Relaxed point defects in SrHfN2 (R-3m)

Each is one defect in a periodic cell, named by the atoms that it adds and removes. Nearby atoms may have rearranged, and its site needn't be the most stable one. Unless it was free, the lattice is the bulk crystal's, which may come from another functional.

N in place of one Hf atom (Hf15N33Sr16, charge +1), loosely relaxed in r2SCAN:
64
Lattice="6.682 -3.8579 -5.904 0 7.7157 -5.904 6.682 3.8579 5.904" pbc="T T T"
Sr 6.68 3.842 -11.785
N 6.668 1.93 -10.011
N 5.024 4.803 -10.007
N 8.358 4.815 -9.997
Hf 5.08 2.918 -8.839
Hf 9.979 5.748 -8.789
Hf 6.71 5.79 -8.835
N 6.665 3.841 -7.662
Sr 8.284 -0.982 -5.92
Sr 3.478 1.995 -5.929
Sr 11.665 4.813 -5.907
Sr 3.306 7.658 -5.916
Sr 10.012 7.69 -5.911
Sr 6.764 1.954 -5.823
Sr 8.291 4.777 -5.797
Sr 5.073 4.866 -5.829
N 8.657 2.723 -4.274
N 6.69 6.118 -4.279
N 3.348 0.04 -4.144
N 6.625 -0.006 -4.092
N 10.022 -0.01 -4.132
N 1.71 2.867 -4.146
N 11.796 2.878 -4.137
N 3.305 5.729 -4.099
N 9.988 5.762 -4.123
N 5.011 8.666 -4.13
N 8.395 8.781 -4.143
N 5.136 2.964 -3.797
Hf 8.532 0.984 -3.112
Hf 5.146 6.863 -3.107
Hf 4.915 0.748 -2.966
Hf 3.113 3.866 -2.965
Hf 9.961 3.874 -2.971
Hf 13.236 3.859 -2.963
Hf 8.362 6.657 -2.959
Hf 9.961 9.523 -2.969
Hf 1.69 0.959 -2.948
Hf 1.707 6.76 -2.934
N 5.663 3.269 -2.561
N 6.367 2.315 -1.916
N 5.178 4.371 -1.921
N 8.366 -0.979 -1.804
N 3.238 1.869 -1.779
N 9.947 1.905 -1.789
N 11.779 4.815 -1.761
N 3.33 7.726 -1.8
N 6.629 7.661 -1.792
N 10.059 7.777 -1.77
N 5.054 -0.919 -1.736
N 1.732 4.826 -1.737
N 8.634 4.979 -1.686
Sr 6.762 0.143 -0.062
Sr 8.314 2.984 -0.105
Sr 6.755 5.703 -0.094
Sr 3.517 5.765 -0.066
Sr 11.643 2.859 -0.021
Sr 8.308 8.64 -0.013
Sr 4.875 2.803 0.128
N 6.634 3.829 1.762
Hf 6.715 1.972 2.953
Hf 5.088 4.8 2.954
N 5.034 2.899 4.12
N 8.33 2.867 4.105
N 6.652 5.762 4.108

N in place of one Hf atom (Hf15N33Sr16, charge -1), loosely relaxed in r2SCAN:
64
Lattice="6.682 -3.8579 -5.904 0 7.7157 -5.904 6.682 3.8579 5.904" pbc="T T T"
N 6.67 1.93 -10.024
N 4.997 4.776 -10.024
N 8.341 4.799 -10.025
Hf 5.04 2.902 -8.844
Hf 8.339 2.943 -8.827
N 6.683 3.813 -7.67
Sr 6.752 1.916 -5.857
Sr 3.462 2.005 -5.871
Sr 11.68 4.797 -5.9
Sr 3.323 7.669 -5.878
Sr 9.996 7.68 -5.919
Sr 5.089 4.842 -5.846
Sr 8.278 4.805 -5.792
N 6.68 6.108 -4.252
N 8.582 2.767 -4.182
N 6.644 -0.061 -4.132
N 3.303 -0.007 -4.148
N 10.026 0.011 -4.137
N 1.695 2.871 -4.109
N 11.775 2.881 -4.101
N 3.337 5.728 -4.138
N 9.999 5.754 -4.126
N 4.975 8.738 -4.147
N 8.371 8.746 -4.145
N 5.199 2.748 -3.888
Hf 8.505 0.997 -3.068
Hf 1.674 0.996 -2.969
Hf 13.318 3.856 -2.966
Hf 5.095 6.7 -2.98
Hf 8.309 6.656 -2.95
Hf 9.948 9.519 -2.956
Hf 6.716 -1.895 -2.943
Hf 4.863 0.735 -2.944
N 6.185 3.025 -2.939
Hf 9.95 3.9 -2.932
Hf 3.365 9.598 -2.934
Hf 3.305 3.999 -2.846
N 6.451 2.03 -2.008
N 5.029 -1.001 -1.756
N 8.325 -0.955 -1.795
N 3.315 1.85 -1.77
N 9.976 1.9 -1.763
N 1.681 4.827 -1.765
N 11.761 4.817 -1.756
N 6.665 7.682 -1.783
N 3.284 7.782 -1.797
N 10.068 7.764 -1.763
N 4.791 4.947 -1.72
N 8.628 4.984 -1.648
Sr 8.319 2.968 -0.072
Sr 6.71 5.715 -0.111
Sr 6.695 0.135 -0.043
Sr 1.665 2.882 -0.004
Sr 4.969 2.943 -0.04
Sr 11.661 2.856 -0.02
Sr 3.396 5.878 -0.003
Sr 8.335 8.633 0.015
Sr 6.672 11.553 -0.001
N 6.648 3.847 1.771
Hf 6.677 1.943 2.941
Hf 5.062 4.833 2.928
N 5.019 2.882 4.12
N 8.323 2.853 4.117
N 6.673 5.765 4.121

N in place of one Hf atom (Hf15N33Sr16, charge -3, atomic moments summing to 1.4 μB), loosely relaxed in r2SCAN:
64
Lattice="6.682 -3.8579 -5.904 0 7.7157 -5.904 6.682 3.8579 5.904" pbc="T T T"
N 6.682 1.941 -10.066
N 5.005 4.833 -10.067
N 8.359 4.833 -10.064
Hf 5.039 2.914 -8.853
Hf 8.321 2.912 -8.851
N 6.681 3.839 -7.717
Sr 3.338 7.693 -5.932
Sr 10.023 7.692 -5.932
Sr 6.683 2.004 -5.79
Sr 5.08 4.81 -5.831
Sr 8.285 4.806 -5.827
N 4.807 2.763 -4.182
N 8.556 2.764 -4.182
N 3.338 5.766 -4.202
N 10.025 5.77 -4.202
N 6.683 6.057 -4.235
N 3.322 0.031 -4.129
N 6.682 0.008 -4.147
N 10.042 0.031 -4.13
N 1.598 2.849 -4.145
N 11.767 2.855 -4.145
N 4.982 8.74 -4.149
N 8.38 8.743 -4.148
Hf 4.865 1.019 -3.057
Hf 8.498 1.016 -3.058
Hf 6.682 -1.831 -2.961
Hf 3.408 3.919 -2.971
Hf 9.957 3.916 -2.97
Hf 5.055 6.703 -3.012
Hf 8.31 6.702 -3.011
Hf 3.339 9.591 -2.939
Hf 10.025 9.592 -2.939
N 5.026 -0.979 -1.802
N 8.335 -0.976 -1.804
N 3.326 1.916 -1.782
N 10.035 1.917 -1.784
N 1.628 4.849 -1.809
N 11.735 4.849 -1.808
N 4.725 5.011 -1.801
N 8.639 5.012 -1.8
N 6.681 7.679 -1.801
N 3.267 7.785 -1.804
N 10.097 7.784 -1.805
N 6.681 1.862 -1.746
N 6.682 3.143 -1.617
Sr 6.681 5.521 -0.298
Sr 0.001 0.004 -0.006
Sr 6.682 0.052 -0.024
Sr 1.663 2.934 -0.046
Sr 4.92 2.906 0.043
Sr 8.444 2.908 0.043
Sr 11.697 2.933 -0.044
Sr 3.354 5.855 -0.044
Sr 10.011 5.857 -0.046
Sr 5.024 8.616 -0.013
Sr 8.339 8.613 -0.012
N 6.681 3.844 1.796
Hf 5.045 4.871 2.905
Hf 8.32 4.877 2.902
Hf 6.68 7.728 2.908
Hf 6.683 1.942 2.961
N 5.027 2.868 4.127
N 8.335 2.862 4.127
N 6.681 5.791 4.118

N in place of one Hf atom (Hf15N33Sr16, charge -5), loosely relaxed in r2SCAN:
64
Lattice="6.682 -3.8579 -5.904 0 7.7157 -5.904 6.682 3.8579 5.904" pbc="T T T"
N 6.679 1.941 -10.074
N 5.001 4.843 -10.081
N 8.355 4.851 -10.082
Hf 5.016 2.917 -8.858
Hf 8.35 2.91 -8.857
Hf 3.349 5.768 -8.853
Hf 10.012 5.774 -8.858
N 6.679 3.862 -7.734
Sr 6.677 7.663 -5.893
Sr 6.681 1.996 -5.836
Sr 5.077 4.799 -5.824
Sr 8.289 4.798 -5.826
N 6.68 0.055 -4.159
N 4.799 2.803 -4.224
N 8.561 2.809 -4.247
N 1.602 2.868 -4.152
N 11.764 2.868 -4.152
N 3.338 5.802 -4.192
N 10.02 5.801 -4.191
N 6.677 5.992 -4.152
N 3.342 0.033 -4.101
N 10.019 0.039 -4.1
N 5.008 8.736 -4.121
N 8.353 8.73 -4.115
Hf 4.939 1.06 -3.02
Hf 8.413 1.089 -3.012
Hf 3.428 3.901 -2.975
Hf 9.925 3.915 -2.968
Hf 5.056 6.687 -2.982
Hf 8.304 6.696 -2.989
Hf 6.689 -1.851 -2.947
N 6.752 2.92 -1.923
N 5.014 -1.015 -1.815
N 8.345 -1.021 -1.808
N 3.331 1.958 -1.787
N 10.031 1.954 -1.787
N 1.624 4.865 -1.818
N 11.733 4.86 -1.818
N 4.743 4.99 -1.772
N 8.628 5.01 -1.771
N 6.678 7.711 -1.767
N 3.273 7.774 -1.807
N 10.092 7.779 -1.799
N 6.676 1.647 -1.55
Sr 6.683 5.588 -0.244
Sr 5.039 2.921 -0.06
Sr 3.394 0.023 -0.032
Sr 9.964 0.018 -0.033
Sr 1.689 2.949 -0.026
Sr 8.346 2.909 -0.037
Sr 11.674 2.945 -0.031
Sr 3.364 5.813 -0.024
Sr 10.008 5.819 -0.025
Sr 4.999 8.639 -0.016
Sr 8.36 8.64 -0.017
N 6.684 3.862 1.805
Hf 6.677 1.92 2.929
Hf 5.02 4.86 2.911
Hf 8.331 4.857 2.913
Hf 6.678 7.723 2.9
N 5.003 2.897 4.13
N 8.354 2.902 4.133
N 6.682 5.801 4.124
Sr 6.677 3.868 5.891

N in place of one Hf atom (Hf15N33Sr16, charge +2, atomic moments summing to 0.7 μB), loosely relaxed in r2SCAN:
64
Lattice="6.682 -3.8579 -5.904 0 7.7157 -5.904 6.682 3.8579 5.904" pbc="T T T"
Sr 6.68 3.844 -11.785
N 6.664 1.932 -9.999
N 5.022 4.798 -9.994
N 8.352 4.811 -9.994
Hf 5.067 2.91 -8.832
Hf 9.965 5.747 -8.797
Hf 6.698 5.782 -8.839
N 6.661 3.837 -7.657
Sr 8.287 -0.983 -5.919
Sr 3.47 1.995 -5.876
Sr 11.674 4.828 -5.921
Sr 3.306 7.66 -5.917
Sr 10.028 7.689 -5.925
Sr 6.76 1.941 -5.824
Sr 8.293 4.78 -5.814
Sr 5.066 4.87 -5.825
N 8.683 2.735 -4.272
N 6.721 6.134 -4.274
N 1.704 2.872 -4.151
N 3.346 0.034 -4.149
N 6.633 -0.012 -4.084
N 10.019 -0.014 -4.135
N 11.777 2.893 -4.134
N 3.305 5.737 -4.091
N 9.991 5.76 -4.127
N 5.013 8.662 -4.14
N 8.402 8.749 -4.137
N 5.144 2.966 -3.797
Hf 8.533 0.968 -3.1
Hf 5.12 6.883 -3.099
Hf 4.918 0.743 -2.965
Hf 10 3.828 -3.024
Hf 3.111 3.87 -2.962
Hf 13.248 3.861 -2.953
Hf 8.334 6.721 -3.026
Hf 9.97 9.528 -2.954
Hf 1.693 0.964 -2.941
Hf 1.693 6.76 -2.936
N 5.669 3.272 -2.564
N 6.383 2.325 -1.924
N 5.197 4.371 -1.924
N 8.373 -0.977 -1.805
N 3.247 1.871 -1.784
N 9.954 1.907 -1.792
N 11.75 4.808 -1.757
N 3.345 7.723 -1.805
N 6.631 7.668 -1.797
N 10.039 7.761 -1.761
N 5.048 -0.932 -1.735
N 1.721 4.825 -1.735
N 8.632 4.981 -1.673
Sr 6.741 0.138 -0.085
Sr 8.336 2.956 -0.053
Sr 3.505 5.745 -0.087
Sr 11.651 2.861 -0.021
Sr 6.738 5.732 -0.047
Sr 8.309 8.649 -0.013
Sr 4.883 2.809 0.12
N 6.634 3.826 1.762
Hf 6.702 1.98 2.958
Hf 5.087 4.792 2.957
N 5.039 2.9 4.106
N 8.328 2.868 4.097
N 6.651 5.762 4.102

N in place of one Hf atom (Hf15N33Sr16, charge -2, atomic moments summing to 0.6 μB), loosely relaxed in r2SCAN:
64
Lattice="6.682 -3.8579 -5.904 0 7.7157 -5.904 6.682 3.8579 5.904" pbc="T T T"
N 6.682 1.946 -10.04
N 5.002 4.825 -10.043
N 8.362 4.821 -10.041
Hf 6.681 0.046 -8.874
Hf 5.035 2.929 -8.835
Hf 8.327 2.933 -8.834
N 6.682 3.849 -7.688
Sr 6.681 -3.851 -5.895
Sr 1.676 4.808 -5.901
Sr 6.684 1.992 -5.777
Sr 5.069 4.825 -5.836
Sr 8.296 4.821 -5.832
N 4.765 2.757 -4.186
N 8.6 2.761 -4.186
N 3.362 5.773 -4.152
N 10.003 5.774 -4.151
N 6.683 6.061 -4.215
N 4.994 8.757 -4.151
N 8.372 8.757 -4.151
N 3.305 0.017 -4.142
N 6.683 0.024 -4.123
N 10.059 0.016 -4.142
N 1.607 2.875 -4.122
N 11.758 2.876 -4.122
Hf 4.819 0.958 -3.073
Hf 8.54 0.955 -3.075
Hf 3.39 3.919 -2.95
Hf 9.973 3.915 -2.95
Hf 5.066 6.674 -2.978
Hf 8.299 6.675 -2.977
Hf 6.681 -1.832 -2.936
Hf 3.368 9.587 -2.945
Hf 9.997 9.586 -2.945
N 6.677 2.764 -2.531
N 5.018 -0.968 -1.794
N 8.345 -0.966 -1.796
N 3.359 1.918 -1.771
N 10.005 1.917 -1.774
N 1.637 4.848 -1.782
N 11.727 4.852 -1.78
N 6.681 7.711 -1.783
N 3.282 7.778 -1.789
N 10.081 7.777 -1.789
N 6.682 1.877 -1.669
N 4.803 4.956 -1.745
N 8.56 4.956 -1.745
Sr 6.68 5.737 -0.123
Sr 3.349 -0.008 -0.019
Sr 10.014 -0.011 -0.019
Sr 6.683 0.061 -0.001
Sr 1.667 2.913 -0.032
Sr 11.692 2.915 -0.032
Sr 4.975 2.959 0
Sr 8.39 2.96 0
Sr 3.349 5.853 -0.049
Sr 10.013 5.857 -0.05
Sr 5.005 8.665 0.003
N 6.683 3.889 1.764
Hf 6.682 1.933 2.948
Hf 5.061 4.866 2.923
Hf 8.3 4.866 2.922
N 5.031 2.883 4.12
N 8.332 2.883 4.121
N 6.681 5.78 4.129

N in place of one Hf atom (Hf15N33Sr16, charge -4, atomic moments summing to 0.7 μB), loosely relaxed in r2SCAN:
64
Lattice="6.682 -3.8579 -5.904 0 7.7157 -5.904 6.682 3.8579 5.904" pbc="T T T"
N 6.671 1.946 -10.072
N 5.001 4.815 -10.067
N 8.36 4.851 -10.071
Hf 5.043 2.938 -8.861
Hf 10.001 5.774 -8.864
Hf 8.347 2.906 -8.849
N 6.673 3.836 -7.723
Sr 8.373 -0.899 -5.923
Sr 3.346 1.991 -5.93
Sr 6.681 1.988 -5.822
Sr 5.077 4.803 -5.823
Sr 8.283 4.804 -5.837
N 6.652 -0.014 -4.19
N 4.821 2.768 -4.172
N 8.538 2.785 -4.241
N 1.606 2.86 -4.153
N 11.762 2.864 -4.155
N 3.336 5.78 -4.199
N 10.011 5.774 -4.204
N 6.663 6.032 -4.204
N 3.305 0.023 -4.119
N 10.017 0.039 -4.111
N 4.999 8.747 -4.13
N 8.372 8.733 -4.139
Hf 6.686 -1.819 -2.965
Hf 4.909 1.01 -3.042
Hf 8.434 1.127 -3.005
Hf 3.41 3.897 -2.972
Hf 9.93 3.957 -2.952
Hf 5.058 6.689 -2.988
Hf 8.305 6.709 -2.996
Hf 10.011 9.612 -2.928
N 5.018 -0.99 -1.819
N 8.335 -0.998 -1.788
N 3.284 1.934 -1.786
N 10.028 1.921 -1.777
N 6.962 2.961 -1.764
N 11.715 4.837 -1.822
N 1.622 4.861 -1.821
N 4.75 4.969 -1.783
N 8.648 5.065 -1.776
N 6.67 7.688 -1.783
N 3.269 7.773 -1.813
N 10.086 7.794 -1.799
N 6.558 1.702 -1.709
Sr 6.695 5.555 -0.26
Sr 5.02 2.927 -0.079
Sr 0.007 0.022 -0.01
Sr 3.375 0.02 -0.025
Sr 6.683 0.011 0.001
Sr 10.01 -0.01 -0.032
Sr 11.679 2.929 -0.04
Sr 3.373 5.83 -0.023
Sr 5.007 8.628 -0.016
Sr 8.339 8.63 -0.01
Sr 8.426 2.911 0.072
N 6.67 3.843 1.804
Hf 6.651 1.948 2.942
Hf 5.023 4.864 2.899
Hf 8.335 4.878 2.921
Hf 6.668 7.712 2.907
N 5.02 2.886 4.125
N 8.344 2.878 4.14
N 6.673 5.804 4.119

Sr in place of one N atom (Hf16N31Sr17, charge +5), loosely relaxed in r2SCAN:
64
Lattice="6.682 -3.8579 -5.904 0 7.7157 -5.904 6.682 3.8579 5.904" pbc="T T T"
Sr 6.682 3.856 -11.725
N 6.682 2.028 -9.868
N 5.096 4.771 -9.873
N 8.267 4.771 -9.87
Hf 6.682 0 -8.844
Hf 3.345 5.785 -8.844
Hf 10.022 5.787 -8.843
Sr 6.669 3.879 -7.979
Sr 6.684 1.844 -5.747
Sr 4.94 4.868 -5.737
Sr 8.424 4.866 -5.744
N 6.684 0.142 -4.199
N 3.451 5.714 -4.203
N 9.908 5.71 -4.206
N 3.344 -0.013 -4.062
N 10.023 -0.013 -4.064
N 1.658 2.896 -4.063
N 4.994 2.884 -4.12
N 8.371 2.883 -4.119
N 11.707 2.897 -4.063
N 6.681 5.807 -4.12
N 5.002 8.686 -4.067
N 8.364 8.684 -4.067
Hf 6.685 -1.474 -3.149
Hf 2.055 6.526 -3.143
Hf 11.304 6.521 -3.148
Hf 4.938 1.057 -2.918
Hf 8.427 1.057 -2.918
Hf 3.383 3.756 -2.914
Hf 9.979 3.755 -2.915
Hf 6.681 3.858 -2.86
Hf 5.119 6.772 -2.915
Hf 8.243 6.771 -2.916
N 5.093 -0.978 -1.8
N 8.273 -0.972 -1.802
N 3.372 1.948 -1.776
N 9.993 1.948 -1.775
N 6.681 1.954 -1.79
N 5.031 4.808 -1.789
N 8.332 4.809 -1.79
N 1.706 4.895 -1.796
N 11.656 4.894 -1.797
N 3.303 7.647 -1.799
N 10.065 7.646 -1.798
N 6.682 7.677 -1.779
Sr 3.361 0.042 -0.042
Sr 6.682 0.039 -0.005
Sr 10.002 0.041 -0.042
Sr 1.718 2.891 -0.043
Sr 11.647 2.893 -0.044
Sr 3.375 5.768 -0.002
Sr 9.99 5.769 -0.003
Sr 5.036 8.64 -0.043
Sr 8.328 8.639 -0.043
Sr 5.034 2.906 0.061
Sr 8.332 2.906 0.061
Sr 6.682 5.761 0.06
N 6.683 3.857 1.857
Hf 6.682 1.964 2.972
Hf 5.043 4.805 2.973
Hf 8.322 4.805 2.972
N 4.992 2.882 4.165
N 8.372 2.882 4.165
N 6.682 5.81 4.167

Sr in place of one N atom (Hf16N31Sr17, charge +4, atomic moments summing to 0.5 μB), loosely relaxed in r2SCAN:
64
Lattice="6.682 -3.8579 -5.904 0 7.7157 -5.904 6.682 3.8579 5.904" pbc="T T T"
Sr 6.682 3.853 -11.725
N 6.683 2.009 -9.881
N 5.083 4.783 -9.897
N 8.28 4.782 -9.892
Hf 6.682 0.009 -8.845
Hf 3.355 5.783 -8.848
Hf 10.012 5.785 -8.849
Sr 6.672 3.921 -7.97
Sr 6.685 1.873 -5.772
Sr 4.95 4.859 -5.755
Sr 8.412 4.855 -5.761
N 6.684 0.152 -4.192
N 3.447 5.713 -4.176
N 9.912 5.709 -4.18
N 3.347 -0.013 -4.064
N 10.022 -0.013 -4.065
N 1.66 2.89 -4.07
N 4.971 2.871 -4.093
N 8.394 2.87 -4.095
N 11.705 2.89 -4.068
N 6.682 5.834 -4.087
N 5.003 8.68 -4.069
N 8.363 8.678 -4.068
Hf 6.685 -1.47 -3.158
Hf 2.043 6.527 -3.13
Hf 11.316 6.522 -3.134
Hf 4.939 1.063 -2.922
Hf 8.426 1.062 -2.92
Hf 3.384 3.758 -2.918
Hf 9.978 3.757 -2.918
Hf 6.681 3.859 -2.888
Hf 5.119 6.77 -2.914
Hf 8.242 6.769 -2.916
N 5.095 -0.98 -1.804
N 8.272 -0.972 -1.807
N 3.361 1.941 -1.759
N 10.002 1.941 -1.758
N 6.681 1.959 -1.783
N 5.037 4.803 -1.784
N 8.326 4.803 -1.784
N 1.707 4.881 -1.799
N 11.654 4.88 -1.802
N 3.293 7.648 -1.795
N 10.077 7.648 -1.794
N 6.682 7.69 -1.761
Sr 1.709 2.905 -0.054
Sr 11.654 2.904 -0.053
Sr 3.371 0.026 -0.047
Sr 6.682 0.034 -0.006
Sr 9.993 0.026 -0.046
Sr 3.374 5.766 -0.002
Sr 9.992 5.767 -0.003
Sr 5.016 8.639 -0.048
Sr 8.346 8.639 -0.047
Sr 5.031 2.902 0.059
Sr 8.333 2.903 0.06
Sr 6.682 5.766 0.059
N 6.682 3.856 1.851
Hf 6.682 1.964 2.979
Hf 5.043 4.806 2.976
Hf 8.321 4.805 2.975
N 4.996 2.88 4.162
N 8.368 2.881 4.161
N 6.684 5.799 4.165

Hf in place of one N atom (Hf17N31Sr16, charge +3), loosely relaxed in r2SCAN:
64
Lattice="6.682 -3.8579 -5.904 0 7.7157 -5.904 6.682 3.8579 5.904" pbc="T T T"
N 5.003 4.771 -10.027
N 8.363 4.769 -10.018
N 6.684 1.959 -9.924
Hf 6.686 5.804 -6.695
Sr 6.687 1.946 -5.883
Sr 3.372 7.699 -5.926
Sr 10.002 7.699 -5.926
Sr 4.587 4.58 -5.7
Sr 8.79 4.572 -5.698
N 6.677 5.824 -4.536
N 6.687 0.033 -4.178
N 3.381 -0.047 -4.066
N 9.99 -0.048 -4.065
N 4.991 2.799 -4.091
N 8.382 2.796 -4.088
N 1.683 2.874 -4.134
N 11.69 2.872 -4.131
N 3.278 5.801 -4.117
N 10.09 5.802 -4.118
N 4.947 8.717 -4.086
N 8.425 8.717 -4.082
Hf 6.681 -1.938 -3.44
Hf 5.006 0.986 -2.981
Hf 8.372 0.982 -2.978
Hf 1.788 6.657 -3.017
Hf 11.577 6.656 -3.016
Hf 5.004 6.763 -2.967
Hf 8.382 6.771 -2.965
Hf 3.38 9.615 -2.972
Hf 9.992 9.618 -2.972
Hf 3.305 3.764 -2.891
Hf 6.683 3.78 -2.946
Hf 10.067 3.763 -2.885
Hf 0.008 3.86 -2.948
N 5.052 4.82 -1.878
N 8.316 4.82 -1.882
N 6.687 7.677 -1.879
N 3.34 1.919 -1.799
N 10.026 1.92 -1.795
N 6.684 1.986 -1.827
N 1.691 4.802 -1.796
N 11.678 4.807 -1.803
N 3.405 7.634 -1.81
N 9.966 7.637 -1.803
N 5.129 -1.037 -1.68
N 8.242 -1.04 -1.677
Sr 1.67 2.868 -0.069
Sr 11.704 2.876 -0.066
Sr 6.683 11.529 -0.053
Sr 4.968 2.956 0.014
Sr 8.401 2.959 0.014
Sr 3.388 5.681 -0.025
Sr 9.981 5.683 -0.022
Sr 6.688 5.782 -0.029
Sr 5.101 8.658 -0.02
Sr 8.273 8.663 -0.015
Sr 6.687 0.537 0.205
N 6.682 3.844 1.767
Hf 5.034 4.805 2.948
Hf 6.687 1.975 3.017
Hf 8.341 4.804 2.951
N 5.013 2.867 4.122
N 8.356 2.87 4.119
N 6.684 5.752 4.107

Hf in place of one N atom (Hf17N31Sr16, charge +5), loosely relaxed in r2SCAN:
64
Lattice="6.682 -3.8579 -5.904 0 7.7157 -5.904 6.682 3.8579 5.904" pbc="T T T"
N 5.008 4.826 -9.977
N 8.366 4.823 -9.976
N 6.685 1.938 -9.942
Hf 6.685 3.874 -9.595
Sr 5.006 -0.971 -5.866
Sr 8.366 -0.973 -5.864
Sr 6.686 1.914 -5.879
Sr 1.66 4.818 -5.872
Sr 5.011 4.83 -5.88
Sr 8.356 4.83 -5.877
Sr 11.71 4.819 -5.87
Sr 3.341 7.727 -5.865
Sr 10.031 7.725 -5.865
N 3.326 -0.01 -4.068
N 10.047 -0.01 -4.067
N 6.687 0.099 -4.119
N 1.649 2.881 -4.07
N 5.004 2.887 -4.125
N 8.369 2.887 -4.126
N 11.723 2.88 -4.07
N 3.429 5.737 -4.114
N 9.942 5.737 -4.113
N 6.683 5.814 -4.119
N 5.013 8.701 -4.07
N 8.361 8.702 -4.071
Hf 4.964 1.077 -2.912
Hf 8.405 1.078 -2.912
Hf 3.424 3.766 -2.905
Hf 9.948 3.766 -2.905
Hf 6.685 3.852 -2.913
Hf 5.128 6.735 -2.914
Hf 8.239 6.734 -2.916
Hf 6.686 -1.388 -2.785
Hf 2.127 6.484 -2.797
Hf 11.247 6.481 -2.797
N 3.361 1.939 -1.778
N 10.011 1.938 -1.778
N 6.685 1.97 -1.791
N 5.046 4.8 -1.791
N 8.324 4.802 -1.792
N 6.684 7.694 -1.773
N 5.024 -0.869 -1.729
N 8.347 -0.867 -1.728
N 1.761 4.785 -1.732
N 11.609 4.785 -1.731
N 3.411 7.669 -1.726
N 9.96 7.669 -1.73
Sr 5.025 2.9 0.018
Sr 8.347 2.9 0.016
Sr 6.686 5.768 0.01
Sr 6.687 0.086 0.085
Sr 3.412 5.754 0.079
Sr 9.961 5.755 0.08
N 6.687 3.855 1.816
Hf 6.687 1.912 2.904
Hf 4.998 4.836 2.896
Hf 8.374 4.833 2.896
Hf 3.422 1.97 2.979
Hf 9.95 1.97 2.98
Hf 6.688 7.617 2.978
N 4.985 2.868 4.107
N 8.386 2.868 4.11
N 6.686 5.828 4.115
Sr 6.683 3.86 5.423

Hf in place of one N atom (Hf17N31Sr16, charge +7), loosely relaxed in r2SCAN:
64
Lattice="6.682 -3.8579 -5.904 0 7.7157 -5.904 6.682 3.8579 5.904" pbc="T T T"
N 6.685 2.062 -9.901
N 5.127 4.75 -9.923
N 8.237 4.757 -9.908
Hf 6.679 3.864 -9.148
Sr 6.685 1.927 -5.845
Sr 5.006 4.828 -5.844
Sr 8.363 4.829 -5.847
N 6.688 0.172 -4.181
N 3.484 5.705 -4.179
N 9.881 5.701 -4.18
N 3.328 -0.019 -4.059
N 10.048 -0.019 -4.059
N 1.643 2.884 -4.063
N 4.994 2.881 -4.117
N 8.376 2.881 -4.118
N 11.73 2.885 -4.061
N 6.684 5.811 -4.122
N 5.004 8.707 -4.064
N 8.366 8.706 -4.064
Hf 6.694 -1.307 -2.94
Hf 4.941 1.092 -2.916
Hf 8.432 1.092 -2.915
Hf 3.422 3.736 -2.911
Hf 9.947 3.736 -2.912
Hf 6.684 3.858 -2.886
Hf 11.166 6.442 -2.94
Hf 2.199 6.45 -2.936
Hf 5.161 6.752 -2.918
Hf 8.206 6.75 -2.92
N 5.053 -0.914 -1.775
N 8.324 -0.902 -1.772
N 3.365 1.942 -1.776
N 10.006 1.943 -1.775
N 6.685 1.959 -1.806
N 1.737 4.829 -1.77
N 5.034 4.806 -1.805
N 8.334 4.806 -1.805
N 11.633 4.826 -1.771
N 3.374 7.659 -1.768
N 6.684 7.688 -1.777
N 10.001 7.658 -1.77
Sr 3.359 0.034 0.003
Sr 10.013 0.034 0.005
Sr 1.712 2.894 0.003
Sr 5.04 2.907 0.033
Sr 8.332 2.907 0.033
Sr 11.662 2.895 0.003
Sr 6.685 5.756 0.027
Sr 8.336 8.648 0.002
Sr 5.037 8.651 0.004
Sr 6.685 0.08 0.051
Sr 3.411 5.755 0.05
Sr 9.961 5.754 0.05
N 6.687 3.858 1.841
Hf 6.687 1.941 2.921
Hf 5.024 4.826 2.918
Hf 8.35 4.825 2.915
Hf 3.44 1.985 2.988
Hf 9.938 1.982 2.984
Hf 6.686 7.607 2.992
N 4.985 2.868 4.141
N 8.39 2.865 4.14
N 6.688 5.825 4.144
Sr 6.687 3.86 5.62

Hf in place of one N atom (Hf17N31Sr16, charge +4, atomic moments summing to 0.6 μB), loosely relaxed in r2SCAN:
64
Lattice="6.682 -3.8579 -5.904 0 7.7157 -5.904 6.682 3.8579 5.904" pbc="T T T"
N 5.012 4.785 -10.02
N 8.36 4.783 -10.016
N 6.685 1.955 -9.93
Hf 6.687 5.813 -6.676
Sr 6.687 1.933 -5.893
Sr 3.376 7.697 -5.929
Sr 9.998 7.698 -5.929
Sr 4.579 4.564 -5.705
Sr 8.795 4.561 -5.705
N 6.679 5.822 -4.547
N 6.686 0.018 -4.17
N 3.378 -0.043 -4.063
N 9.993 -0.043 -4.063
N 4.99 2.795 -4.097
N 8.381 2.797 -4.096
N 1.683 2.875 -4.132
N 11.687 2.874 -4.131
N 3.278 5.799 -4.119
N 10.087 5.803 -4.118
N 4.954 8.718 -4.082
N 8.419 8.72 -4.08
Hf 6.684 -1.92 -3.41
Hf 5.003 0.992 -2.981
Hf 8.373 0.991 -2.981
Hf 0.006 3.852 -2.952
Hf 1.797 6.655 -3.02
Hf 11.574 6.652 -3.022
Hf 5.006 6.761 -2.967
Hf 8.374 6.766 -2.964
Hf 3.386 9.611 -2.974
Hf 9.988 9.611 -2.974
Hf 3.306 3.765 -2.899
Hf 6.684 3.781 -2.945
Hf 10.064 3.766 -2.895
N 5.052 4.818 -1.884
N 8.315 4.818 -1.885
N 6.684 7.668 -1.874
N 3.348 1.921 -1.794
N 10.02 1.923 -1.793
N 6.684 1.99 -1.833
N 1.695 4.807 -1.799
N 11.675 4.81 -1.802
N 3.408 7.632 -1.82
N 9.961 7.633 -1.814
N 5.129 -1.049 -1.677
N 8.243 -1.047 -1.675
Sr 1.678 2.873 -0.066
Sr 11.693 2.875 -0.065
Sr 4.962 2.964 0.012
Sr 8.409 2.967 0.013
Sr 3.394 5.682 -0.019
Sr 9.977 5.684 -0.018
Sr 6.687 5.771 -0.035
Sr 5.109 8.654 -0.017
Sr 8.262 8.657 -0.016
Sr 6.685 11.539 -0.038
Sr 6.688 0.556 0.204
N 6.684 3.834 1.775
Hf 6.686 1.977 3.019
Hf 5.035 4.803 2.951
Hf 8.341 4.803 2.951
N 5.015 2.868 4.127
N 8.357 2.869 4.124
N 6.685 5.759 4.1
